Relaxed structures: P-3m1 SrMg2As2(0001) on Pm-3m LaAlO3(110)

5 cells of SrMg2As2(0001) on 4 of LaAlO3(110), with [1-100] along [001]; the film is strained by −1.0% and −3.0% in the plane and +1.2% along its normal. The learned potential PET-MAD placed the film on the substrate, for up to three pairs of terminations. DFT then relaxed up to 6 Å on each side of the interface, with the rest of the substrate held and the rest of the film rigid, and the same atoms of each slab alone.

The interface (28 Al, 30 As, 28 La, 30 Mg, 84 O and 15 Sr atoms), relaxed in r2SCAN+rVV10:
215
Lattice="-7.5497 0 0 -3.7748 -10.6769 0 0 0 53.76" pbc="T T F"
O -9.436 -6.353 6.707
O -5.662 -6.353 6.707
O -5.662 -1.015 6.707
O -1.887 -1.015 6.707
O -7.549 -8.148 7.608
O -3.774 -8.148 7.608
O -7.549 -2.81 7.608
O -3.774 -2.81 7.608
La -7.549 -5.402 7.672
La -3.774 -5.402 7.672
La -7.549 -0.063 7.672
La -3.774 -0.063 7.672
Al -9.435 -7.852 7.781
Al -5.661 -7.852 7.781
Al -5.661 -2.514 7.781
Al -1.886 -2.514 7.781
O -9.435 -9.399 8.916
O -5.661 -9.399 8.916
O -5.661 -4.06 8.916
O -1.886 -4.06 8.916
O -9.437 -6.782 9.233
O -5.662 -6.782 9.233
O -5.662 -1.443 9.233
O -1.887 -1.443 9.233
Al -9.436 -10.673 10.391
O -7.549 -10.658 10.392
Al -5.661 -10.673 10.391
O -3.775 -10.658 10.392
La -7.551 -8.03 10.417
La -3.777 -8.03 10.417
O -7.549 -5.319 10.392
Al -5.661 -5.335 10.391
O -3.775 -5.319 10.392
Al -1.887 -5.335 10.391
La -7.551 -2.691 10.417
La -3.777 -2.691 10.417
O -9.436 -9.297 11.685
O -5.662 -9.297 11.685
O -5.662 -3.958 11.685
O -1.887 -3.958 11.685
O -9.435 -6.613 11.8
O -5.66 -6.613 11.8
O -5.66 -1.274 11.8
O -1.885 -1.274 11.8
Al -9.437 -8.008 13.068
O -7.55 -8.008 13.068
Al -5.662 -8.008 13.068
O -3.775 -8.008 13.068
La -7.55 -5.338 13.068
La -3.775 -5.338 13.068
O -7.55 -2.669 13.068
Al -5.662 -2.669 13.068
O -3.775 -2.669 13.068
Al -1.887 -2.669 13.068
La -3.775 0 13.068
La 0 0 13.068
O -9.437 -9.342 14.402
O -5.662 -9.342 14.402
O -9.437 -6.673 14.402
O -5.662 -6.673 14.402
O -5.662 -4.004 14.402
O -1.887 -4.004 14.402
O -5.662 -1.335 14.402
O -1.887 -1.335 14.402
La -7.55 -8.008 15.737
La -3.775 -8.008 15.737
O -7.55 -5.338 15.737
Al -5.662 -5.338 15.737
O -3.775 -5.338 15.737
Al -1.887 -5.338 15.737
La -7.55 -2.669 15.737
La -3.775 -2.669 15.737
Al -5.662 0 15.737
O -3.775 0 15.737
Al -1.887 0 15.737
O 0 0 15.737
O -9.437 -9.342 17.071
O -5.662 -9.342 17.071
O -9.437 -6.673 17.071
O -5.662 -6.673 17.071
O -5.662 -4.004 17.071
O -1.887 -4.004 17.071
O -5.662 -1.335 17.071
O -1.887 -1.335 17.071
Al -9.437 -8.008 18.406
O -7.55 -8.008 18.406
Al -5.662 -8.008 18.406
O -3.775 -8.008 18.406
La -7.55 -5.338 18.406
La -3.775 -5.338 18.406
O -7.55 -2.669 18.406
Al -5.662 -2.669 18.406
O -3.775 -2.669 18.406
Al -1.887 -2.669 18.406
La -3.775 0 18.406
La 0 0 18.406
O -9.433 -6.61 19.681
O -5.666 -6.604 19.672
O -5.69 -1.271 19.671
O -1.86 -1.278 19.685
O -9.42 -9.287 19.805
O -5.677 -9.285 19.809
O -5.64 -3.94 19.828
O -1.908 -3.948 19.814
La -3.786 -7.994 21.029
La -7.561 -2.705 21.04
O -3.771 -10.586 21.085
La -7.541 -8.049 21.056
O -7.548 -5.268 21.089
Al -5.659 -5.343 21.108
O -3.776 -5.346 21.096
Al -1.89 -5.337 21.101
La -3.763 -2.676 21.095
O -3.776 -0.052 21.058
Al -5.653 -0.02 21.078
Al -1.895 -0.008 21.1
O -5.72 -6.807 22.224
O -5.764 -1.476 22.242
O -9.38 -6.771 22.253
O -1.772 -1.451 22.257
O -9.373 -9.478 22.592
O -5.723 -9.478 22.599
O -1.928 -4.121 22.634
O -5.625 -4.15 22.668
O -3.783 -8.135 23.605
Al -9.446 -7.929 23.588
Al -5.655 -7.91 23.633
Al -5.684 -2.586 23.658
O -3.747 -2.635 23.704
Al -1.869 -2.508 23.697
La -7.534 -0.028 23.714
O -7.537 -8.109 23.791
O -7.583 -2.891 23.844
La -7.569 -5.452 23.879
La -3.734 -5.353 23.942
La -3.808 -0.018 24.046
O -5.628 -6.476 24.777
O -5.738 -1.219 24.821
O -1.819 -0.989 24.841
O -9.488 -6.695 24.882
Mg -9.257 -7.812 26.582
Mg -5.446 -6.373 26.726
Mg -5.516 -1.724 26.701
Mg -1.661 -0.121 26.724
As -4.112 -4.042 27.012
Mg -1.531 -3.914 27.083
As -7.927 -10.217 27.265
As -4.134 -8.497 27.352
As -7.819 -6.022 27.692
As -7.838 -1.897 27.893
Sr -6.607 -8.312 29.437
Sr -10.36 -10.349 29.478
Sr -2.869 -6.188 29.49
Sr -2.88 -1.816 29.539
Sr -6.534 -4.009 29.571
As -5.348 -10.4 31.469
As -9.114 -8.266 31.459
As -5.334 -6.15 31.46
As -1.583 -4.006 31.451
As -5.336 -1.855 31.474
Mg -7.844 -10.406 32.285
Mg -4.069 -8.271 32.285
Mg -7.844 -6.135 32.285
Mg -4.069 -4 32.285
Mg -7.844 -1.865 32.285
Mg -5.349 -10.408 34.188
Mg -9.123 -8.273 34.188
Mg -5.349 -6.137 34.188
Mg -1.574 -4.002 34.188
Mg -5.349 -1.866 34.188
As -7.852 -10.407 35.009
As -4.077 -8.272 35.009
As -7.852 -6.136 35.009
As -4.077 -4.001 35.009
As -7.851 -1.866 35.009
Sr -10.37 -10.407 36.975
Sr -6.596 -8.272 36.975
Sr -2.821 -6.137 36.975
Sr -6.596 -4.001 36.975
Sr -2.821 -1.866 36.975
As -5.34 -10.406 38.94
As -9.115 -8.271 38.94
As -5.34 -6.135 38.94
As -1.565 -4 38.94
As -5.34 -1.865 38.94
Mg -7.844 -10.406 39.761
Mg -4.069 -8.271 39.761
Mg -7.844 -6.135 39.761
Mg -4.069 -4 39.761
Mg -7.844 -1.865 39.761
Mg -5.349 -10.408 41.664
Mg -9.123 -8.273 41.664
Mg -5.349 -6.137 41.664
Mg -1.574 -4.002 41.664
Mg -5.349 -1.866 41.664
As -7.852 -10.407 42.485
As -4.077 -8.272 42.485
As -7.852 -6.136 42.485
As -4.077 -4.001 42.485
As -7.851 -1.866 42.485
Sr -10.362 -10.406 44.431
Sr -6.587 -8.271 44.431
Sr -2.812 -6.135 44.431
Sr -6.587 -4 44.431
Sr -2.812 -1.865 44.431
As -5.335 -10.409 46.461
As -9.11 -8.274 46.461
As -5.335 -6.138 46.461
As -1.56 -4.003 46.461
As -5.335 -1.867 46.461
Mg -7.838 -10.407 47.094
Mg -4.063 -8.271 47.094
Mg -7.838 -6.136 47.094
Mg -4.063 -4.001 47.094
Mg -7.838 -1.865 47.094

The strained slab of P-3m1 SrMg2As2(0001) alone (30 As, 30 Mg and 15 Sr atoms), relaxed in r2SCAN+rVV10:
75
Lattice="-7.5497 0 0 -3.7748 -10.6769 0 0 0 33.6" pbc="T T F"
Mg -5.355 -10.418 6.679
Mg -9.129 -8.283 6.678
Mg -5.355 -6.148 6.679
Mg -1.58 -4.013 6.679
Mg -5.355 -1.877 6.68
As -7.855 -10.419 7.318
As -4.081 -8.283 7.318
As -7.855 -6.149 7.318
As -4.081 -4.012 7.319
As -7.856 -1.877 7.32
Sr -10.373 -10.418 9.343
Sr -6.599 -8.285 9.344
Sr -2.825 -6.148 9.343
Sr -6.6 -4.014 9.345
Sr -2.824 -1.879 9.342
As -5.334 -10.42 11.289
As -9.108 -8.284 11.289
As -5.334 -6.149 11.289
As -1.559 -4.014 11.289
As -5.334 -1.878 11.289
Mg -7.835 -10.419 12.113
Mg -4.06 -8.284 12.113
Mg -7.835 -6.149 12.113
Mg -4.06 -4.013 12.113
Mg -7.835 -1.878 12.113
Mg -5.34 -10.421 14.015
Mg -9.115 -8.286 14.015
Mg -5.34 -6.15 14.015
Mg -1.565 -4.015 14.015
Mg -5.34 -1.88 14.015
As -7.843 -10.421 14.837
As -4.068 -8.285 14.837
As -7.843 -6.15 14.837
As -4.068 -4.014 14.837
As -7.843 -1.879 14.837
Sr -10.361 -10.421 16.803
Sr -6.587 -8.285 16.803
Sr -2.812 -6.15 16.803
Sr -6.587 -4.015 16.803
Sr -2.812 -1.879 16.803
As -5.331 -10.419 18.768
As -9.106 -8.284 18.768
As -5.331 -6.149 18.768
As -1.556 -4.013 18.768
As -5.331 -1.878 18.768
Mg -7.835 -10.419 19.589
Mg -4.06 -8.284 19.589
Mg -7.835 -6.149 19.589
Mg -4.06 -4.013 19.589
Mg -7.835 -1.878 19.589
Mg -5.34 -10.421 21.492
Mg -9.115 -8.286 21.492
Mg -5.34 -6.15 21.492
Mg -1.565 -4.015 21.492
Mg -5.34 -1.88 21.492
As -7.843 -10.421 22.313
As -4.068 -8.285 22.313
As -7.843 -6.15 22.313
As -4.068 -4.014 22.313
As -7.843 -1.879 22.313
Sr -10.353 -10.419 24.259
Sr -6.578 -8.284 24.259
Sr -2.803 -6.149 24.259
Sr -6.578 -4.013 24.259
Sr -2.803 -1.878 24.259
As -5.327 -10.422 26.288
As -9.101 -8.287 26.288
As -5.327 -6.151 26.288
As -1.552 -4.016 26.288
As -5.327 -1.881 26.288
Mg -7.829 -10.42 26.922
Mg -4.054 -8.285 26.922
Mg -7.829 -6.149 26.922
Mg -4.054 -4.014 26.922
Mg -7.829 -1.879 26.922
